Relaxed point defects in ScAuIn (P-62c)

Each is one defect in a periodic cell, named by the atoms that it adds and removes. Nearby atoms may have rearranged, and its site needn't be the most stable one. Unless it was free, the lattice is the bulk crystal's, which may come from another functional.

One Sc vacancy (Au18In18Sc17), relaxed in r2SCAN:
53
Lattice="3.8182 -6.6133 7.2617 -7.6364 0 7.2617 -3.8182 -6.6133 -7.2617" pbc="T T T"
Au -3.775 -6.722 -5.466
In -5.911 -6.556 -3.704
In -2.847 -4.763 -3.741
In -2.755 -8.439 -3.587
Sc -1.545 -10.636 -1.774
Au -3.815 -6.6 -1.838
Sc -8.425 -6.535 -1.811
Sc -1.455 -2.696 -1.819
In -5.886 -6.609 0.016
In -2.785 -4.824 0.027
In -2.706 -8.503 0.079
Au -7.644 -4.418 0.149
Au -0.017 -4.408 0.197
Sc -5.408 -9.23 1.816
Sc -8.445 -6.68 1.8
Au -3.796 -6.659 1.849
Sc -0.756 -6.698 1.826
Sc -5.258 -3.959 1.822
Sc -1.601 -2.571 1.819
Au -7.655 -4.409 3.432
In -2.676 -8.563 3.511
Au -0.004 -4.399 3.49
In -6.643 -11.424 3.631
Au -3.884 -11.04 3.614
In -5.926 -6.615 3.624
In 1.762 -6.571 3.646
In -2.767 -4.792 3.635
In -6.602 -1.798 3.667
Au -7.633 -8.809 3.79
Au -3.819 -2.192 3.808
Au 0.062 -8.762 3.868
Sc -1.542 -10.648 5.428
Au -3.788 -6.672 5.385
Sc -0.807 -6.567 5.446
Sc -8.461 -6.513 5.443
Sc -5.401 -4.047 5.419
Sc -1.436 -2.61 5.446
Sc -5.25 -9.273 5.452
Au -7.59 -8.74 7.015
Au 0.011 -8.824 7.115
Au -3.811 -2.193 7.073
In -2.761 -8.441 7.239
In -5.884 -6.567 7.237
In -2.826 -4.806 7.231
In -6.575 -1.85 7.216
In 1.699 -6.562 7.329
Au -0.069 -4.407 7.269
In -6.652 -11.349 7.366
Sc -5.4 -9.155 9.073
Sc -0.814 -6.666 9.079
Au -3.808 -6.634 9.062
Sc -5.276 -3.942 9.077
Au -3.824 -6.577 12.781

One Au vacancy (Au17In18Sc18), relaxed in r2SCAN:
53
Lattice="3.8182 -6.6133 7.2617 -7.6364 0 7.2617 -3.8182 -6.6133 -7.2617" pbc="T T T"
In -2.812 -8.348 -3.879
In -5.824 -6.618 -3.879
In -2.819 -4.874 -3.879
Au -3.818 -6.613 -1.985
Sc -1.6 -10.665 -1.794
Sc -8.436 -6.509 -1.794
Sc -1.419 -2.666 -1.794
In -2.804 -8.36 -0.059
In -5.838 -6.618 -0.059
In -2.813 -4.862 -0.059
Au -3.795 -11.005 0.19
Au -7.633 -4.438 0.19
Au -0.027 -4.397 0.19
Sc -1.477 -10.393 1.812
Sc -5.414 -9.168 1.835
Sc -8.262 -6.751 1.812
Sc -0.808 -6.718 1.835
Sc -5.233 -3.954 1.835
Sc -1.716 -2.696 1.812
Au -3.818 -6.613 1.872
Au -3.829 -11.029 3.444
Au -7.637 -4.396 3.444
Au 0.012 -4.415 3.444
In -6.621 -11.463 3.63
In 1.783 -6.615 3.63
In -6.617 -1.761 3.63
In -2.777 -8.408 3.723
In -5.893 -6.617 3.723
In -2.784 -4.815 3.723
Au -7.639 -8.842 3.886
Au 0.022 -8.808 3.886
Au -3.837 -2.19 3.886
Sc -1.563 -10.705 5.379
Sc -8.49 -6.52 5.379
Sc -1.402 -2.614 5.379
Sc -5.276 -9.356 5.485
Au -3.818 -6.613 5.535
Sc -0.714 -6.505 5.485
Sc -5.464 -3.979 5.485
Au -7.66 -8.822 7.004
Au 0.016 -8.836 7.004
Au -3.81 -2.182 7.004
In -2.744 -8.478 7.246
In -5.97 -6.612 7.246
In -2.741 -4.751 7.246
In -6.656 -11.516 7.501
In 1.846 -6.62 7.501
In -6.645 -1.705 7.501
Au -3.818 -6.613 8.989
Sc -5.446 -9.203 9.062
Sc -0.762 -6.728 9.062
Sc -5.247 -3.909 9.062
Au -3.818 -6.613 12.817

One In vacancy (Au18In17Sc18), relaxed in r2SCAN:
53
Lattice="3.8182 -6.6133 7.2617 -7.6364 0 7.2617 -3.8182 -6.6133 -7.2617" pbc="T T T"
Au -3.803 -6.614 -5.548
In -2.791 -8.371 -3.653
In -5.845 -6.613 -3.673
In -2.803 -4.85 -3.65
Sc -1.637 -10.565 -1.774
Sc -1.479 -2.746 -1.77
Au -3.837 -6.613 -1.734
Sc -8.23 -6.525 -1.715
Au -0.011 -4.447 0.137
Au -7.638 -4.346 0.12
Au -3.84 -10.986 0.156
In -2.865 -8.267 0.254
In -2.867 -4.953 0.25
Au -5.859 -6.624 0.351
Sc -8.311 -6.716 1.749
Sc -1.44 -10.491 1.795
Sc -5.544 -9.234 1.766
Sc -0.625 -6.737 1.823
Sc -5.347 -3.903 1.773
Sc -1.63 -2.622 1.792
In -2.804 -8.357 3.413
In -5.8 -6.611 3.355
In -2.812 -4.864 3.411
Au -3.796 -11.022 3.494
Au -7.65 -4.419 3.522
Au 0 -4.391 3.503
In -6.578 -11.422 3.726
In 1.742 -6.619 3.744
In -6.574 -1.799 3.717
Au -7.643 -8.797 3.865
Au -0.008 -8.847 3.886
Au -3.79 -2.197 3.854
Au -3.819 -6.614 5.289
Sc -5.229 -9.205 5.385
Sc -0.853 -6.537 5.399
Sc -5.362 -4.096 5.378
Sc -1.58 -10.727 5.519
Sc -8.457 -6.533 5.462
Sc -1.445 -2.577 5.512
Au -7.641 -8.783 7.026
Au -0.021 -8.842 7.036
Au -3.824 -2.269 7.035
In -6.572 -11.361 7.235
In -2.79 -8.345 7.221
In -5.839 -6.616 7.208
In -2.798 -4.876 7.217
In -6.569 -1.867 7.242
In 1.669 -6.609 7.254
Sc -5.41 -9.167 9.102
Sc -0.813 -6.704 9.108
Sc -5.24 -3.966 9.1
Au -3.825 -6.609 9.154
Au -3.809 -6.616 12.792
